Relaxed surfaces of TaWTcC2N (Amm2)

Miller indices refer to the conventional cell with roughly a = 2.8 Å, b = 2.9 Å, c = 15.1 Å. A slab's termination, or an adsorbate's site, needn't be the most stable one. Unless it was free, the lattice is the bulk crystal's, which may come from another functional.

A (001) slab (4 C, 2 N, 2 Ta, 2 Tc and 2 W atoms), relaxed in PBEsol with the first 4 atoms held:
12
Lattice="2.8184 0 0 0 2.8796 0 0 0 28.2824" pbc="T T F"
C 1.409 0 12.505
W 0 1.44 13.301
N 1.409 1.44 14.982
Ta 0 0 15.864
N 1.409 0 7.648
Ta 0 1.44 8.281
C 1.409 1.44 10.016
Tc 0 0 10.848
C 1.409 0 17.558
Tc 0 1.44 18.366
C 1.409 1.44 20.087
W 0 0 20.758
